Relaxed point defects in Ti4N3 (C2/m)

Each is one defect in a periodic cell, named by the atoms that it adds and removes. Nearby atoms may have rearranged, and its site needn't be the most stable one. Unless it was free, the lattice is the bulk crystal's, which may come from another functional.

One N vacancy (N29Ti40), relaxed in r2SCAN:
69
Lattice="-3.8044 7.5012 -5.1841 -3.8044 -7.5012 -5.1841 -9.8994 0 -0.3073" pbc="T T T"
Ti -13.965 0 -9.971
N -15.309 -1.501 -9.343
N -15.309 1.501 -9.343
N -10.335 0 -9.189
Ti -11.657 -1.495 -8.639
Ti -11.657 1.495 -8.639
Ti -6.707 0 -8.44
Ti -14.595 -4.519 -7.372
Ti -14.599 -1.499 -7.377
Ti -14.599 1.499 -7.377
Ti -14.595 4.519 -7.372
Ti -9.652 -3.002 -7.215
Ti -9.636 0 -7.235
Ti -9.652 3.002 -7.215
N -10.954 -4.51 -6.668
N -10.962 -1.501 -6.674
N -10.962 1.501 -6.674
N -10.954 4.51 -6.668
N -6.008 -3.002 -6.522
N -6.009 0 -6.522
N -6.008 3.002 -6.522
Ti -12.307 -5.96 -6.073
Ti -12.307 5.96 -6.073
Ti -12.327 -3.006 -6.039
Ti -12.319 0 -6.039
Ti -12.327 3.006 -6.039
Ti -7.367 -4.509 -5.898
Ti -7.372 -1.501 -5.879
Ti -7.372 1.501 -5.879
Ti -7.367 4.509 -5.898
N -8.754 -6.007 -5.338
N -8.754 -3.007 -5.338
N -8.754 0 -5.338
N -8.754 3.007 -5.338
N -8.754 6.007 -5.338
N -3.804 -4.501 -5.184
N -3.804 -1.502 -5.184
N -3.804 1.502 -5.184
N -3.804 4.501 -5.184
Ti -10.141 -4.509 -4.777
Ti -10.136 -1.501 -4.797
Ti -10.136 1.501 -4.797
Ti -10.141 4.509 -4.777
Ti -5.201 -5.96 -4.602
Ti -5.181 -3.006 -4.636
Ti -5.189 0 -4.636
Ti -5.181 3.006 -4.636
Ti -5.201 5.96 -4.602
N -11.5 -3.002 -4.154
N -11.499 0 -4.154
N -11.5 3.002 -4.154
N -6.554 -4.51 -4.008
N -6.546 -1.501 -4.002
N -6.546 1.501 -4.002
N -6.554 4.51 -4.008
Ti -7.856 -3.002 -3.46
Ti -7.856 3.002 -3.46
Ti -7.872 0 -3.44
Ti -2.913 -4.519 -3.304
Ti -2.909 -1.499 -3.299
Ti -2.909 1.499 -3.299
Ti -2.913 4.519 -3.304
Ti -10.801 0 -2.235
Ti -5.851 -1.495 -2.036
Ti -5.851 1.495 -2.036
N -7.173 0 -1.487
N -2.199 -1.501 -1.333
N -2.199 1.501 -1.333
Ti -3.543 0 -0.704
